Relaxed point defects in MgAl6O10 (Cm)

Each is one defect in a periodic cell, named by the atoms that it adds and removes. Nearby atoms may have rearranged, and its site needn't be the most stable one. Unless it was free, the lattice is the bulk crystal's, which may come from another functional.

One interstitial C atom (Al72CMg12O120), relaxed in r2SCAN with the lattice free:
205
Lattice="-9.7744 0 -0.0345 -4.8872 8.5191 -0.0173 3.3298 0 -22.9881" pbc="T T T"
Mg -1.545 2.841 -23.003
O -4.64 0 -22.294
O -2.438 1.274 -22.29
O -7.326 1.566 -22.299
O 0.245 2.841 -22.266
O -7.326 4.115 -22.299
O -2.438 4.407 -22.29
O -4.64 5.681 -22.294
O -2.438 6.955 -22.29
O -7.326 7.246 -22.308
O 0.089 0 -22.172
O -4.797 2.841 -22.192
O -9.685 5.681 -22.206
Al -8.875 7.104 -21.252
Al -1.549 0 -21.227
Al -3.987 1.418 -21.237
Al 0.899 1.423 -21.212
Al -6.436 2.841 -21.241
Al -8.875 4.259 -21.247
Al -3.987 4.263 -21.237
Al -1.549 5.682 -21.227
Al -3.987 7.096 -21.235
O -3.179 0.001 -20.22
O -8.068 2.841 -20.231
O -3.179 5.68 -20.22
O 1.538 -0.001 -20.058
O -0.646 1.26 -20.061
O -5.533 1.578 -20.085
O -3.349 2.841 -20.08
O -5.533 4.104 -20.085
O -0.646 4.421 -20.061
O -8.236 5.682 -20.092
O -10.42 6.946 -20.099
O -5.532 7.255 -20.081
Mg -6.429 0.003 -19.477
Mg -1.541 2.841 -19.464
Mg -6.429 5.678 -19.477
Al -4.809 2.841 -18.913
Al -9.692 5.686 -18.923
Al -4.804 8.515 -18.906
Mg -3.178 0.006 -18.316
Mg -8.082 2.841 -18.327
Mg -3.178 5.675 -18.316
O 0.805 1.257 -17.588
O -4.09 1.58 -17.619
O -6.272 2.841 -17.628
O -4.09 4.102 -17.619
O -8.969 4.424 -17.623
O -1.368 5.689 -17.6
O -8.963 6.95 -17.628
O -4.076 7.251 -17.61
O -6.256 8.512 -17.617
O -6.425 0.005 -17.475
O -1.532 2.841 -17.467
O -6.425 5.676 -17.475
Al -5.632 1.438 -16.56
Al -5.632 4.243 -16.56
Al -8.074 5.682 -16.553
Al -10.503 7.096 -16.571
Al -5.615 7.105 -16.554
Al 1.7 -0.001 -16.518
Al -0.735 1.406 -16.535
Al -3.193 2.841 -16.55
Al -0.735 4.276 -16.535
O -7.225 1.34 -15.454
O -2.343 1.489 -15.483
O -4.842 2.841 -15.495
O -2.343 4.192 -15.483
O -7.225 4.341 -15.454
O -9.686 5.704 -15.488
O -7.211 7.012 -15.463
O -4.799 8.496 -15.47
O -4.887 0.009 -15.417
O -0.002 2.841 -15.406
O -4.887 5.673 -15.417
O -2.324 7.189 -15.446
Al -3.145 5.687 -14.768
Al -8.032 8.513 -14.785
Al -8.05 2.841 -14.735
Al -6.352 0.009 -14.115
Al -1.485 2.841 -14.111
Al -6.352 5.673 -14.115
Al -4.913 2.841 -13.647
Al -9.748 5.716 -13.631
Al -4.861 8.484 -13.614
O -0.928 1.374 -13.252
O -3.185 2.841 -13.252
O -0.928 4.308 -13.252
O -5.807 1.421 -13.165
O -5.807 4.26 -13.165
O -10.687 7.121 -13.177
O -5.8 7.08 -13.16
O 1.77 0.016 -13.068
O -8.005 5.666 -13.102
O -8.024 8.439 -13.062
O -7.989 2.841 -13.01
O -3.137 5.761 -13.045
Al -2.493 1.286 -12.039
Al -2.493 4.395 -12.039
Al -7.289 1.438 -11.909
Al -7.289 4.243 -11.909
Al -7.289 7.047 -11.901
Al -2.402 7.153 -11.883
C -1.769 2.841 -11.168
O -6.595 0.028 -10.877
O -11.468 5.739 -10.862
O -6.595 5.653 -10.877
O -8.778 1.438 -10.757
O -3.913 1.405 -10.766
O -6.541 2.841 -10.829
O -8.778 4.243 -10.757
O -3.913 4.277 -10.766
O -8.803 7.073 -10.767
O -3.916 7.128 -10.75
O -6.581 8.461 -10.844
Al -9.727 5.644 -10.25
Al 0.048 0.038 -10.216
Al -4.788 2.841 -10.238
O -1.232 2.841 -10.033
Al -8.227 2.841 -9.698
Al -3.351 5.691 -9.724
Al -8.238 8.509 -9.741
Al -6.549 0.004 -9.114
Al -6.549 5.677 -9.114
O -7.345 1.538 -8.48
O -7.345 4.144 -8.48
O -4.802 5.705 -8.513
O -12.289 7 -8.511
O -7.402 7.201 -8.494
O -9.689 8.496 -8.531
O -0.004 0.022 -8.385
O -2.556 1.234 -8.402
O -4.865 2.841 -8.41
O -2.556 4.447 -8.402
O -9.779 5.66 -8.419
O -9.496 2.841 -8.32
Al -1.592 2.841 -8.347
Al -8.915 1.4 -7.261
Al -4.092 1.416 -7.287
Al -6.455 2.841 -7.297
Al -8.915 4.281 -7.261
Al -4.092 4.265 -7.287
Al -11.394 5.71 -7.328
Al -8.978 7.053 -7.304
Al -4.09 7.147 -7.286
Al -6.507 8.491 -7.31
O -0.853 1.478 -6.473
O -3.182 2.841 -6.492
O -10.627 4.203 -6.508
O -8.14 0.003 -6.422
O -5.677 1.42 -6.417
O -5.677 4.261 -6.417
O -8.14 5.678 -6.422
O -10.591 7.087 -6.442
O -5.703 7.114 -6.425
O -8.082 2.841 -6.27
O -3.278 5.709 -6.298
O -8.166 8.491 -6.316
Al -6.499 -0.001 -5.759
Al -6.499 5.682 -5.759
Al -1.628 2.841 -5.641
Al -8.137 8.512 -4.454
Al -8.115 2.841 -4.431
Al -3.25 5.689 -4.437
O -6.499 0.001 -3.973
O -6.499 5.68 -3.973
O -8.953 1.421 -3.865
O -4.046 1.43 -3.852
O -1.613 2.841 -3.903
O -8.953 4.26 -3.865
O -4.046 4.251 -3.852
O -11.387 5.67 -3.875
O -8.948 7.091 -3.866
O -1.613 0.011 -3.84
O -6.486 2.841 -3.838
O -4.061 7.109 -3.848
Al -10.563 7.073 -2.952
Al -8.161 0.002 -2.942
Al -5.668 1.445 -2.93
Al -0.784 1.389 -2.887
Al -3.278 2.841 -2.896
Al -5.668 4.237 -2.93
Al -10.559 4.292 -2.922
Al -8.161 5.68 -2.942
Al -5.676 7.128 -2.935
O -4.875 2.841 -1.922
O -9.765 5.684 -1.943
O -4.878 8.517 -1.926
O -5.071 0.002 -1.774
O -7.221 1.241 -1.775
O -9.957 2.841 -1.771
O -7.221 4.44 -1.775
O -5.071 5.679 -1.774
O -7.218 6.924 -1.777
O -12.105 7.277 -1.795
O -2.332 1.596 -1.739
O -2.332 4.085 -1.739
Mg -8.122 2.841 -1.207
Mg -3.243 5.685 -1.19
Mg -8.131 8.515 -1.207
Al -6.503 0 -0.597
Al -1.616 2.841 -0.562
Al -6.503 5.681 -0.597
Mg -9.764 0.002 -0.034
Mg -9.764 5.679 -0.034
